Relaxed surfaces of AgZnF7 (Imma)

Miller indices refer to the conventional cell with roughly a = 7.1 Å, b = 11.0 Å, c = 6.4 Å. A slab's termination, or an adsorbate's site, needn't be the most stable one. Unless it was free, the lattice is the bulk crystal's, which may come from another functional.

A (001) slab (8 Ag, 56 F and 8 Zn atoms), relaxed in r2SCAN+rVV10 with the first 46 atoms held:
72
Lattice="7.1127 0 0 0 11.0234 0 0 0 30.7497" pbc="T T F"
F 2.214 6.875 12.08
F 4.898 6.875 12.08
F 2.214 9.66 12.08
F 4.898 9.66 12.08
Ag 3.556 0 12.224
Ag 3.556 5.512 12.224
F 2.214 1.364 12.369
F 4.898 1.364 12.369
F 2.214 4.148 12.369
F 4.898 4.148 12.369
F 0 2.756 13.166
F 0 5.704 13.501
F 0 10.831 13.501
Zn 1.778 2.756 13.8
Zn 5.335 2.756 13.8
F 3.556 5.704 14.099
F 3.556 10.831 14.099
F 3.556 2.756 14.433
F 1.342 1.364 15.231
F 5.771 1.364 15.231
F 1.342 4.148 15.231
F 5.771 4.148 15.231
Ag 0 0 15.375
Ag 0 5.512 15.375
F 1.342 6.875 15.519
F 5.771 6.875 15.519
F 1.342 9.66 15.519
F 5.771 9.66 15.519
F 3.556 8.268 16.316
F 3.556 0.192 16.651
F 3.556 5.32 16.651
Zn 1.778 8.268 16.95
Zn 5.335 8.268 16.95
F 0 0.192 17.249
F 0 5.32 17.249
F 0 8.268 17.584
F 2.214 6.875 18.381
F 4.898 6.875 18.381
F 2.214 9.66 18.381
F 4.898 9.66 18.381
Ag 3.556 0 18.525
Ag 3.556 5.512 18.525
F 2.214 1.364 18.67
F 4.898 1.364 18.67
F 2.214 4.148 18.67
F 4.898 4.148 18.67
F 0 10.313 6.848
F 1.317 0.709 8.642
F 5.796 0.709 8.642
Ag 0 10.426 8.709
F 1.359 9.04 8.852
F 5.754 9.04 8.852
F 3.556 8.183 10.107
F 3.556 0.145 10.35
F 3.556 5.327 10.352
F 0 10.424 10.618
Zn 1.76 8.323 10.66
Zn 5.353 8.323 10.66
F 0 7.732 10.977
F 0 2.22 19.773
Zn 1.76 2.812 20.09
Zn 5.353 2.812 20.09
F 0 4.913 20.132
F 3.556 5.656 20.4
F 3.556 10.839 20.398
F 3.556 2.671 20.642
F 1.359 3.528 21.898
F 5.754 3.528 21.898
Ag 0 4.914 22.041
F 1.317 6.221 22.108
F 5.796 6.221 22.108
F 0 4.801 23.902

A (110) slab (8 Ag, 56 F and 8 Zn atoms), relaxed in r2SCAN+rVV10 with the first 24 atoms held:
72
Lattice="7.2768 0 0 1.8211 11.3593 0 0 0 26.3531" pbc="T T F"
F 3.916 1.721 11.31
F 1.188 7.4 11.31
F 6.52 0.681 11.682
F 3.792 6.361 11.682
F 7.336 3.363 12.055
F 4.609 9.043 12.055
F 1.725 0.989 12.788
F 6.274 6.668 12.788
F 2.81 3.429 13.072
F 7.359 9.108 13.072
Ag 3.476 1.67 13.177
Zn 7.115 1.67 13.177
Zn 4.387 7.349 13.177
Ag 8.025 7.349 13.177
F 1.414 5.59 13.281
F 5.963 11.27 13.281
F 5.227 2.351 13.565
F 2.499 8.03 13.565
F 4.165 5.655 14.298
F 8.714 11.335 14.298
F 0.433 2.658 14.671
F 4.981 8.338 14.671
F 3.037 1.619 15.043
F 7.586 7.298 15.043
F 8.453 9.769 6.29
F 3.728 10.999 6.52
Ag 1.966 11.058 7.375
F 3.5 5.18 8.004
Zn 2.831 0.227 8.17
F 3.933 3.858 8.198
F 5.36 9.692 8.307
F 1.016 1.083 8.427
F 1.068 3.755 8.388
F 7.689 11.15 8.481
F 4.024 1.459 8.812
F 1.543 6.719 8.824
F 6.202 5.419 8.973
F 6.275 2.591 9.639
F 3.567 8.066 9.684
F 3.842 10.801 10.007
Zn 5.397 0.924 10.146
F 5.363 5.356 10.099
Ag 0.595 3.551 10.186
Zn 2.616 6.425 10.223
F 6.213 7.869 10.239
Ag 5.02 9.293 10.186
F 2.183 4.556 10.655
F 6.458 10.531 10.66
F 2.041 4.463 15.699
F 6.864 9.847 15.693
F 5.289 1.149 16.114
Zn 1.609 2.593 16.13
Ag 3.63 5.468 16.167
Zn 6.104 8.094 16.207
Ag 8.302 11.085 16.167
F 6.138 3.663 16.255
F 2.204 9.577 16.346
F 0.657 0.953 16.669
F 5.226 6.428 16.714
F 5.299 3.6 17.38
F 2.681 2.3 17.529
F 7.477 7.559 17.541
F 3.208 7.936 17.927
F 5.634 9.228 17.872
F 3.157 5.264 17.965
F 7.962 10.686 18.046
F 7.568 5.161 18.155
Zn 8.671 8.792 18.183
F 0.724 3.839 18.349
Ag 4.08 9.32 18.978
F 2.317 9.379 19.833
F 4.869 10.609 20.063

A (001) slab (12 Ag, 84 F and 12 Zn atoms), relaxed in r2SCAN+rVV10 with the first 34 atoms held:
108
Lattice="7.1127 0 0 0 11.0234 0 0 0 37.0505" pbc="T T F"
F 1.342 6.875 15.519
F 5.771 6.875 15.519
F 1.342 9.66 15.519
F 5.771 9.66 15.519
F 3.556 8.268 16.316
F 3.556 0.192 16.651
F 3.556 5.32 16.651
Zn 1.778 8.268 16.95
Zn 5.335 8.268 16.95
F 0 0.192 17.249
F 0 5.32 17.249
F 0 8.268 17.584
F 2.214 6.875 18.381
F 4.898 6.875 18.381
F 2.214 9.66 18.381
F 4.898 9.66 18.381
Ag 3.556 0 18.525
Ag 3.556 5.512 18.525
F 2.214 1.364 18.67
F 4.898 1.364 18.67
F 2.214 4.148 18.67
F 4.898 4.148 18.67
F 0 2.756 19.467
F 0 5.704 19.802
F 0 10.831 19.802
Zn 1.778 2.756 20.1
Zn 5.335 2.756 20.1
F 3.556 5.704 20.399
F 3.556 10.831 20.399
F 3.556 2.756 20.734
F 1.342 1.364 21.531
F 5.771 1.364 21.531
F 1.342 4.148 21.531
F 5.771 4.148 21.531
F 0 10.819 7.141
F 1.362 9.352 9.001
F 5.75 9.352 9.001
Ag 0 10.744 9.006
F 1.314 1.031 9.072
F 5.799 1.031 9.072
F 3.556 8.198 10.086
F 3.556 5.197 10.267
F 3.556 10.968 10.464
Zn 1.776 8.391 10.684
Zn 5.337 8.391 10.684
F 0 7.812 10.938
F 0 10.555 10.902
F 2.195 6.797 11.92
F 4.918 6.797 11.92
Ag 3.556 5.461 12.128
F 2.2 4.108 12.332
F 4.913 4.108 12.332
F 2.223 9.55 12.278
F 4.89 9.55 12.278
Ag 3.556 10.934 12.345
F 2.221 1.279 12.414
F 4.892 1.279 12.414
F 0 2.729 13.171
F 0 5.709 13.501
F 0 10.829 13.505
Zn 1.78 2.754 13.787
Zn 5.333 2.754 13.787
F 3.556 5.727 13.994
F 3.556 10.856 14.223
F 3.556 2.761 14.411
F 1.337 1.368 15.231
F 5.776 1.368 15.231
F 1.341 4.151 15.219
F 5.771 4.151 15.219
Ag 0 0.001 15.377
Ag 0 5.512 15.373
Ag 0 0.001 21.677
Ag 0 5.513 21.673
F 1.337 6.88 21.82
F 5.776 6.88 21.82
F 1.341 9.663 21.831
F 5.771 9.663 21.831
F 3.556 8.272 22.639
F 3.556 5.344 22.828
F 3.556 0.216 23.057
Zn 1.78 8.265 23.264
Zn 5.333 8.265 23.264
F 0 0.197 23.55
F 0 5.318 23.545
F 0 8.24 23.879
F 2.221 6.791 24.637
F 4.892 6.791 24.637
Ag 3.556 5.422 24.705
F 2.2 9.62 24.718
F 4.913 9.62 24.718
F 2.223 4.038 24.772
F 4.89 4.038 24.772
Ag 3.556 10.973 24.923
F 2.195 1.286 25.131
F 4.918 1.286 25.131
F 0 2.3 26.112
F 0 5.044 26.149
Zn 1.776 2.879 26.367
Zn 5.337 2.879 26.367
F 3.556 5.456 26.586
F 3.556 10.709 26.784
F 3.556 2.687 26.964
F 1.362 3.84 28.049
F 5.75 3.84 28.049
Ag 0 5.232 28.045
F 1.314 6.542 27.978
F 5.799 6.542 27.978
F 0 5.307 29.91
